Relaxed structures from a DFT study of the CsCl-type NiAl(110) / 4 atomic planes of bcc W(110) / CsCl-type NiAl(110) junction

They can include metastable forms and reference structures, such as a clean host or a free molecule. Learned potentials proposed many of the starting structures, and made any amorphous part.

The stack (40 Al, 40 Ni and 24 W atoms), relaxed in r2SCAN under constraints:
104
Lattice="5.648 0 0 0 7.9874 0 0 0 41" pbc="T T F"
Al 1.412 0 6.5
Al 4.236 0 6.5
Ni 0 1.997 6.5
Ni 2.824 1.997 6.5
Al 1.412 3.994 6.5
Al 4.236 3.994 6.5
Ni 0 5.991 6.5
Ni 2.824 5.991 6.5
Ni 0 0 8.543
Ni 2.824 0 8.543
Al 1.412 1.997 8.543
Al 4.236 1.997 8.543
Ni 0 3.994 8.543
Ni 2.824 3.994 8.543
Al 1.412 5.991 8.543
Al 4.236 5.991 8.543
Ni 0.002 2.003 10.575
Ni 2.826 2.003 10.575
Al 1.412 3.993 10.58
Al 4.236 3.993 10.58
Ni 2.822 5.982 10.577
Ni 5.646 5.982 10.577
Al 1.412 7.986 10.587
Al 4.236 7.986 10.587
Al 1.428 1.991 12.629
Al 4.252 1.991 12.629
Ni 0 3.991 12.62
Ni 2.824 3.991 12.62
Al 1.396 5.992 12.631
Al 4.22 5.992 12.631
Ni -0.001 7.985 12.632
Ni 2.823 7.985 12.632
Al 1.412 3.99 14.643
Al 4.236 3.99 14.643
Ni 0.054 2.03 14.692
Ni 2.878 2.03 14.692
Ni 2.77 5.951 14.697
Ni 5.594 5.951 14.697
Al 1.41 7.984 14.659
Al 4.234 7.984 14.659
W 1.818 1.359 16.946
W 4.642 1.359 16.946
W 0.001 3.987 16.933
W 2.825 3.987 16.933
W 1.007 6.619 16.951
W 3.831 6.619 16.951
W 0.94 2.649 19.112
W 3.764 2.649 19.112
W 1.885 5.317 19.118
W 4.709 5.317 19.118
W 0.005 7.977 19.118
W 2.829 7.977 19.118
W 1.883 1.317 21.301
W 4.707 1.317 21.301
W 0.003 3.985 21.308
W 2.827 3.986 21.308
W 0.938 6.644 21.301
W 3.762 6.644 21.301
W 2.763 0.016 23.468
W 5.587 0.016 23.468
W 0.942 2.647 23.486
W 3.766 2.647 23.486
W 1.952 5.276 23.474
W 4.776 5.276 23.474
Ni 0.995 0.689 25.723
Ni 3.819 0.689 25.723
Ni 0.886 4.609 25.728
Ni 3.71 4.609 25.728
Al 2.353 2.651 25.776
Al 5.177 2.651 25.776
Al 2.352 6.644 25.761
Al 5.176 6.644 25.761
Al 2.369 0.651 27.789
Al 5.193 0.651 27.789
Ni 0.941 2.651 27.8
Ni 3.765 2.651 27.8
Al 2.337 4.652 27.791
Al 5.161 4.652 27.791
Ni 0.941 6.646 27.788
Ni 3.765 6.646 27.788
Ni 0.943 0.666 29.843
Ni 3.767 0.666 29.843
Al 2.353 2.655 29.84
Al 5.177 2.655 29.84
Ni 0.939 4.646 29.845
Ni 3.763 4.646 29.845
Al 2.353 6.649 29.833
Al 5.177 6.649 29.833
Al 2.353 0.66 31.878
Al 5.177 0.66 31.878
Ni 0.941 2.657 31.878
Ni 3.765 2.657 31.878
Al 2.353 4.654 31.878
Al 5.177 4.654 31.878
Ni 0.941 6.651 31.878
Ni 3.765 6.651 31.878
Ni 0.941 0.66 33.92
Ni 3.765 0.66 33.92
Al 2.353 2.657 33.92
Al 5.177 2.657 33.92
Ni 0.941 4.654 33.92
Ni 3.765 4.654 33.92
Al 2.353 6.651 33.92
Al 5.177 6.651 33.92

The stack (40 Al, 40 Ni and 24 W atoms), relaxed in r2SCAN under constraints:
104
Lattice="5.648 0 0 0 7.9874 0 0 0 41" pbc="T T F"
Al 1.412 0 6.5
Al 4.236 0 6.5
Ni 0 1.997 6.5
Ni 2.824 1.997 6.5
Al 1.412 3.994 6.5
Al 4.236 3.994 6.5
Ni 0 5.991 6.5
Ni 2.824 5.991 6.5
Ni 0 0 8.543
Ni 2.824 0 8.543
Al 1.412 1.997 8.543
Al 4.236 1.997 8.543
Ni 0 3.994 8.543
Ni 2.824 3.994 8.543
Al 1.412 5.991 8.543
Al 4.236 5.991 8.543
Al 1.412 0 10.587
Al 4.236 0 10.587
Ni 0.003 2.004 10.576
Ni 2.827 2.004 10.576
Al 1.412 3.993 10.58
Al 4.236 3.993 10.58
Ni 2.822 5.983 10.575
Ni 5.646 5.983 10.575
Ni 0.001 0.001 12.631
Ni 2.825 0.001 12.631
Al 1.429 1.994 12.63
Al 4.253 1.994 12.63
Ni 0.001 3.995 12.619
Ni 2.825 3.995 12.619
Al 1.396 5.995 12.628
Al 4.22 5.995 12.628
Al 1.413 3.994 14.642
Al 4.237 3.994 14.642
Al 1.413 0.001 14.658
Al 4.237 0.001 14.658
Ni 0.055 2.033 14.696
Ni 2.879 2.033 14.696
Ni 2.77 5.954 14.692
Ni 5.594 5.954 14.692
W 1.823 1.362 16.95
W 4.647 1.362 16.95
W 0.002 3.993 16.931
W 2.826 3.993 16.931
W 1.011 6.623 16.944
W 3.835 6.623 16.944
W 2.823 0.002 19.117
W 5.647 0.002 19.117
W 0.943 2.663 19.116
W 3.767 2.663 19.116
W 1.887 5.331 19.11
W 4.711 5.331 19.11
W 1.889 1.335 21.3
W 4.713 1.335 21.3
W 0 3.994 21.306
W 2.824 3.994 21.306
W 0.945 6.662 21.301
W 3.769 6.662 21.301
W 0.878 2.703 23.472
W 3.702 2.703 23.472
W 1.884 5.333 23.486
W 4.708 5.333 23.486
W 0.066 7.964 23.468
W 2.89 7.964 23.468
Ni 1.936 3.378 25.725
Ni 4.76 3.378 25.725
Ni 1.828 7.299 25.721
Ni 4.652 7.299 25.721
Al 0.467 1.344 25.759
Al 3.291 1.344 25.759
Al 0.47 5.339 25.774
Al 3.294 5.339 25.774
Ni 1.881 1.345 27.785
Ni 4.705 1.345 27.785
Al 0.486 3.338 27.788
Al 3.31 3.338 27.788
Ni 1.882 5.338 27.797
Ni 4.706 5.338 27.797
Al 0.454 7.339 27.787
Al 3.278 7.339 27.787
Al 0.47 1.346 29.83
Al 3.294 1.346 29.83
Ni 1.884 3.35 29.842
Ni 4.708 3.35 29.842
Al 0.47 5.34 29.837
Al 3.294 5.34 29.837
Ni 1.88 7.329 29.841
Ni 4.703 7.329 29.841
Ni 1.882 1.345 31.874
Ni 4.706 1.345 31.874
Al 0.47 3.342 31.874
Al 3.294 3.342 31.874
Ni 1.882 5.339 31.874
Ni 4.706 5.339 31.874
Al 0.47 7.335 31.874
Al 3.294 7.335 31.874
Al 0.47 1.345 33.917
Al 3.294 1.345 33.917
Ni 1.882 3.342 33.917
Ni 4.706 3.342 33.917
Al 0.47 5.339 33.917
Al 3.294 5.339 33.917
Ni 1.882 7.335 33.917
Ni 4.706 7.335 33.917

One of the parted halves (20 Al, 20 Ni and 24 W atoms), relaxed in r2SCAN with the first 16 atoms held:
64
Lattice="5.648 0 0 0 7.9874 0 0 0 41" pbc="T T F"
Al 1.412 0 6.5
Al 4.236 0 6.5
Ni 0 1.997 6.5
Ni 2.824 1.997 6.5
Al 1.412 3.994 6.5
Al 4.236 3.994 6.5
Ni 0 5.991 6.5
Ni 2.824 5.991 6.5
Ni 0 0 8.543
Ni 2.824 0 8.543
Al 1.412 1.997 8.543
Al 4.236 1.997 8.543
Ni 0 3.994 8.543
Ni 2.824 3.994 8.543
Al 1.412 5.991 8.543
Al 4.236 5.991 8.543
Al 1.412 0.003 10.588
Al 4.236 0.003 10.589
Ni 0.002 2.006 10.576
Ni 2.826 2.006 10.575
Al 1.412 3.996 10.582
Al 4.236 3.996 10.581
Ni 2.822 5.986 10.577
Ni 5.646 5.985 10.577
Ni 0 0.006 12.632
Ni 2.824 0.006 12.633
Al 1.428 2 12.632
Al 4.252 2 12.632
Ni 0 4.001 12.622
Ni 2.824 4.001 12.622
Al 1.395 6.001 12.633
Al 4.22 6 12.632
Al 1.411 4.002 14.648
Al 4.235 4 14.648
Al 1.414 0.008 14.661
Al 4.238 0.009 14.661
Ni 0.057 2.041 14.699
Ni 2.877 2.041 14.697
Ni 2.77 5.962 14.697
Ni 5.592 5.962 14.698
W 1.813 1.376 16.949
W 4.636 1.377 16.95
W 2.821 4.007 16.937
W 5.645 4.008 16.937
W 1.001 6.638 16.95
W 3.824 6.639 16.95
W 2.817 0.016 19.118
W 5.642 0.016 19.117
W 0.934 2.675 19.117
W 3.758 2.674 19.118
W 1.879 5.344 19.117
W 4.703 5.344 19.117
W 1.88 1.346 21.319
W 4.704 1.346 21.32
W 2.818 4.009 21.325
W 5.642 4.01 21.325
W 0.933 6.673 21.319
W 3.757 6.673 21.319
W 2.818 0.017 23.413
W 5.642 0.016 23.413
W 0.932 2.686 23.419
W 3.756 2.685 23.419
W 1.879 5.336 23.419
W 4.703 5.337 23.419

One of the parted halves (20 Al and 20 Ni atoms), relaxed in r2SCAN with the first 16 atoms held:
40
Lattice="5.648 0 0 0 7.9874 0 0 0 41" pbc="T T F"
Ni 1.882 1.345 31.874
Ni 4.706 1.345 31.874
Al 0.47 3.342 31.874
Al 3.294 3.342 31.874
Ni 1.882 5.339 31.874
Ni 4.706 5.339 31.874
Al 0.47 7.335 31.874
Al 3.294 7.335 31.874
Al 0.47 1.345 33.917
Al 3.294 1.345 33.917
Ni 1.882 3.342 33.917
Ni 4.706 3.342 33.917
Al 0.47 5.339 33.917
Al 3.294 5.339 33.917
Ni 1.882 7.335 33.917
Ni 4.706 7.335 33.917
Al 0.469 1.343 25.655
Al 3.293 1.344 25.655
Al 0.469 5.337 25.655
Al 3.293 5.337 25.655
Ni 1.881 3.341 25.861
Ni 4.706 3.34 25.861
Ni 1.881 7.334 25.861
Ni 4.705 7.334 25.861
Ni 1.881 1.343 27.809
Ni 4.706 1.343 27.809
Al 0.47 3.341 27.79
Al 3.293 3.34 27.79
Ni 1.882 5.337 27.809
Ni 4.705 5.337 27.809
Al 0.469 7.334 27.79
Al 3.294 7.334 27.79
Al 0.47 1.344 29.838
Al 3.294 1.344 29.838
Ni 1.882 3.341 29.83
Ni 4.706 3.341 29.83
Al 0.47 5.338 29.838
Al 3.294 5.338 29.838
Ni 1.882 7.334 29.829
Ni 4.706 7.335 29.83
